Relaxed structures from a DFT study of N2H4 adsorbed on Mo(110) precovered with 6.2 O per nm²

They can include metastable forms and reference structures, such as a clean host or a free molecule. Learned potentials proposed many of the starting structures, and made any amorphous part.

A slab (H4Mo64N2O7), relaxed in rev-vdW-DF2 with the first 32 atoms held:
77
Lattice="10.9074 0 0 -3.6358 10.2836 0 0 0 22.5" pbc="T T F"
Mo 0 0 6
Mo 2.727 0 6
Mo 5.454 0 6
Mo 8.181 0 6
Mo -0.909 2.571 6
Mo 1.818 2.571 6
Mo 4.545 2.571 6
Mo 7.272 2.571 6
Mo -1.818 5.142 6
Mo 0.909 5.142 6
Mo 3.636 5.142 6
Mo 6.363 5.142 6
Mo -2.727 7.713 6
Mo 0 7.713 6
Mo 2.727 7.713 6
Mo 5.454 7.713 6
Mo 0.909 1.285 8.226
Mo 3.636 1.285 8.226
Mo 6.363 1.285 8.226
Mo 9.089 1.285 8.226
Mo 0 3.856 8.226
Mo 2.727 3.856 8.226
Mo 5.454 3.856 8.226
Mo 8.181 3.856 8.226
Mo -0.909 6.427 8.226
Mo 1.818 6.427 8.226
Mo 4.545 6.427 8.226
Mo 7.272 6.427 8.226
Mo -1.818 8.998 8.226
Mo 0.909 8.998 8.226
Mo 3.636 8.998 8.226
Mo 6.363 8.998 8.226
Mo 1.796 2.578 10.424
Mo 4.535 2.574 10.436
Mo 7.276 2.567 10.437
Mo -0.001 7.716 10.427
Mo 5.44 7.713 10.436
Mo -0.005 0.012 10.499
Mo 2.704 0.002 10.477
Mo 5.456 0.005 10.478
Mo 8.174 0.014 10.493
Mo -0.89 2.554 10.452
Mo -1.806 5.128 10.495
Mo 0.92 5.131 10.489
Mo 3.638 5.135 10.498
Mo 6.365 5.128 10.492
Mo 2.719 7.718 10.459
Mo 8.166 7.707 10.462
Mo 3.598 1.379 12.525
Mo 6.388 8.954 12.639
Mo 6.295 1.346 12.689
Mo 9.018 1.315 12.706
Mo 0.123 3.791 12.713
Mo 8.289 3.821 12.697
Mo 2.837 3.856 12.7
Mo 5.579 3.859 12.693
Mo -0.958 6.476 12.666
Mo 1.713 6.519 12.654
Mo 4.49 6.498 12.68
Mo 7.148 6.489 12.652
Mo -1.717 8.888 12.651
Mo 3.68 8.94 12.655
Mo 0.9 9.025 12.686
Mo 0.881 1.345 12.808
O 7.627 0.299 13.83
O 4.837 0.384 13.845
O -1.251 4.865 13.831
O 1.467 4.879 13.835
O 4.187 4.887 13.844
O 10.352 0.248 13.875
O 6.94 4.858 13.852
N 1.835 0.715 14.856
N -1.944 9.541 14.853
H 2.84 0.913 14.977
H -2.926 9.355 15.095
H -1.328 9.104 15.55
H 1.326 1.129 15.652

A slab (H4Mo64N2O7), relaxed in rev-vdW-DF2 with the first 32 atoms held:
77
Lattice="10.9074 0 0 -3.6358 10.2836 0 0 0 22.5" pbc="T T F"
Mo 0 0 6
Mo 2.727 0 6
Mo 5.454 0 6
Mo 8.181 0 6
Mo -0.909 2.571 6
Mo 1.818 2.571 6
Mo 4.545 2.571 6
Mo 7.272 2.571 6
Mo -1.818 5.142 6
Mo 0.909 5.142 6
Mo 3.636 5.142 6
Mo 6.363 5.142 6
Mo -2.727 7.713 6
Mo 0 7.713 6
Mo 2.727 7.713 6
Mo 5.454 7.713 6
Mo 0.909 1.285 8.226
Mo 3.636 1.285 8.226
Mo 6.363 1.285 8.226
Mo 9.089 1.285 8.226
Mo 0 3.856 8.226
Mo 2.727 3.856 8.226
Mo 5.454 3.856 8.226
Mo 8.181 3.856 8.226
Mo -0.909 6.427 8.226
Mo 1.818 6.427 8.226
Mo 4.545 6.427 8.226
Mo 7.272 6.427 8.226
Mo -1.818 8.998 8.226
Mo 0.909 8.998 8.226
Mo 3.636 8.998 8.226
Mo 6.363 8.998 8.226
Mo 0.014 0.008 10.425
Mo 2.708 0.011 10.417
Mo 0.909 5.127 10.426
Mo 6.333 5.167 10.424
Mo 4.554 10.281 10.439
Mo 1.818 2.564 10.485
Mo 4.525 2.561 10.496
Mo 7.267 2.558 10.489
Mo 9.999 2.56 10.494
Mo 3.622 5.149 10.485
Mo 9.069 5.157 10.471
Mo -0.01 7.712 10.465
Mo 2.748 7.712 10.502
Mo 5.452 7.732 10.49
Mo 8.164 7.74 10.474
Mo 1.808 10.272 10.451
Mo 5.407 3.899 12.623
Mo 8.025 3.908 12.646
Mo -0.882 6.383 12.614
Mo 1.715 6.485 12.648
Mo 0.827 9.083 12.598
Mo 1 1.25 12.686
Mo 3.723 1.283 12.703
Mo 6.461 1.27 12.703
Mo 9.195 1.253 12.7
Mo -0.047 3.931 12.661
Mo 7.283 6.339 12.694
Mo -1.836 9.01 12.652
Mo 3.565 9.04 12.708
Mo 6.264 9.072 12.669
Mo 2.594 4.006 12.758
Mo 4.597 6.31 12.771
O -0.371 2.32 13.821
O 7.838 2.285 13.847
O -2.316 7.378 13.814
O 2.339 2.213 13.863
O 5.091 2.328 13.866
O 2.141 8.074 13.859
O 5.02 8.094 13.87
N 3.225 4.54 14.933
N 3.883 5.84 14.932
H 3.926 3.81 15.137
H 3.178 6.572 15.119
H 2.491 4.487 15.654
H 4.603 5.9 15.665

A slab (H4Mo64N2O7), relaxed in rev-vdW-DF2 with the first 32 atoms held:
77
Lattice="10.9074 0 0 -3.6358 10.2836 0 0 0 22.5" pbc="T T F"
Mo 0 0 6
Mo 2.727 0 6
Mo 5.454 0 6
Mo 8.181 0 6
Mo -0.909 2.571 6
Mo 1.818 2.571 6
Mo 4.545 2.571 6
Mo 7.272 2.571 6
Mo -1.818 5.142 6
Mo 0.909 5.142 6
Mo 3.636 5.142 6
Mo 6.363 5.142 6
Mo -2.727 7.713 6
Mo 0 7.713 6
Mo 2.727 7.713 6
Mo 5.454 7.713 6
Mo 0.909 1.285 8.226
Mo 3.636 1.285 8.226
Mo 6.363 1.285 8.226
Mo 9.089 1.285 8.226
Mo 0 3.856 8.226
Mo 2.727 3.856 8.226
Mo 5.454 3.856 8.226
Mo 8.181 3.856 8.226
Mo -0.909 6.427 8.226
Mo 1.818 6.427 8.226
Mo 4.545 6.427 8.226
Mo 7.272 6.427 8.226
Mo -1.818 8.998 8.226
Mo 0.909 8.998 8.226
Mo 3.636 8.998 8.226
Mo 6.363 8.998 8.226
Mo 2.717 0.009 10.433
Mo 8.168 0.003 10.435
Mo -1.808 5.134 10.437
Mo 6.365 5.136 10.442
Mo 0.907 5.154 10.411
Mo 5.447 0.003 10.459
Mo 10.891 0.002 10.46
Mo -0.912 2.581 10.485
Mo 1.806 2.575 10.48
Mo 4.549 2.574 10.487
Mo 7.267 2.586 10.499
Mo 3.626 5.136 10.45
Mo -2.72 7.697 10.495
Mo 0.01 7.702 10.492
Mo 2.734 7.706 10.499
Mo 5.455 7.697 10.491
Mo 2.64 3.924 12.59
Mo 6.231 9.053 12.642
Mo 0.995 1.184 12.703
Mo 6.426 1.227 12.66
Mo 9.122 1.237 12.659
Mo 3.621 1.311 12.674
Mo -0.031 3.895 12.657
Mo 5.384 3.911 12.702
Mo 8.114 3.894 12.707
Mo -0.795 6.393 12.691
Mo 1.922 6.406 12.708
Mo 4.664 6.42 12.698
Mo 7.384 6.389 12.703
Mo -1.88 9.053 12.654
Mo 0.81 9.091 12.654
Mo 3.573 9.059 12.682
O 9.588 2.842 13.837
O 3.952 2.931 13.836
O 6.744 2.862 13.832
O -2.164 7.446 13.83
O 0.552 7.447 13.823
O 3.272 7.445 13.844
O 6.034 7.431 13.848
N 0.941 1.408 14.964
H 0.075 1.912 15.207
H 1.705 2.016 15.286
H -3.401 9.895 15.501
H -1.779 10.017 15.584
N 0.989 0.227 15.836

A slab (H4Mo64N2O7), relaxed in rev-vdW-DF2 with the first 32 atoms held:
77
Lattice="10.9074 0 0 -3.6358 10.2836 0 0 0 22.5" pbc="T T F"
Mo 0 0 6
Mo 2.727 0 6
Mo 5.454 0 6
Mo 8.181 0 6
Mo -0.909 2.571 6
Mo 1.818 2.571 6
Mo 4.545 2.571 6
Mo 7.272 2.571 6
Mo -1.818 5.142 6
Mo 0.909 5.142 6
Mo 3.636 5.142 6
Mo 6.363 5.142 6
Mo -2.727 7.713 6
Mo 0 7.713 6
Mo 2.727 7.713 6
Mo 5.454 7.713 6
Mo 0.909 1.285 8.226
Mo 3.636 1.285 8.226
Mo 6.363 1.285 8.226
Mo 9.089 1.285 8.226
Mo 0 3.856 8.226
Mo 2.727 3.856 8.226
Mo 5.454 3.856 8.226
Mo 8.181 3.856 8.226
Mo -0.909 6.427 8.226
Mo 1.818 6.427 8.226
Mo 4.545 6.427 8.226
Mo 7.272 6.427 8.226
Mo -1.818 8.998 8.226
Mo 0.909 8.998 8.226
Mo 3.636 8.998 8.226
Mo 6.363 8.998 8.226
Mo -0.908 2.565 10.433
Mo 1.791 2.58 10.406
Mo 4.537 2.57 10.437
Mo 7.287 2.57 10.435
Mo 5.428 7.721 10.419
Mo 5.461 0.009 10.498
Mo 8.181 0.014 10.489
Mo 10.89 0.016 10.478
Mo -1.816 5.135 10.488
Mo 0.906 5.126 10.474
Mo 3.613 5.142 10.503
Mo 6.357 5.133 10.489
Mo 0.011 7.713 10.452
Mo 2.699 7.725 10.488
Mo 8.165 7.73 10.475
Mo -0.899 10.277 10.48
Mo 0.895 1.283 12.649
Mo 3.552 1.389 12.574
Mo -0.971 6.471 12.641
Mo 7.102 6.486 12.64
Mo -1.74 8.946 12.636
Mo 3.74 8.976 12.62
Mo 6.286 1.353 12.693
Mo 8.984 1.362 12.685
Mo 0.081 3.803 12.676
Mo 2.817 3.838 12.693
Mo 8.283 3.825 12.71
Mo 5.55 3.866 12.684
Mo 1.691 6.511 12.734
Mo 4.481 6.511 12.666
Mo 6.408 8.925 12.702
Mo 0.802 9.047 12.83
O -1.269 4.883 13.837
O 4.17 4.893 13.846
O 6.925 4.864 13.846
O -3.195 9.948 13.827
O 7.679 0.314 13.851
O 4.852 0.528 13.872
O 1.439 4.729 13.861
N 1.617 7.051 14.944
N 1.347 8.473 14.967
H 2.212 8.987 15.186
H 0.808 6.533 15.309
H 2.444 6.798 15.504
H 0.644 8.72 15.676
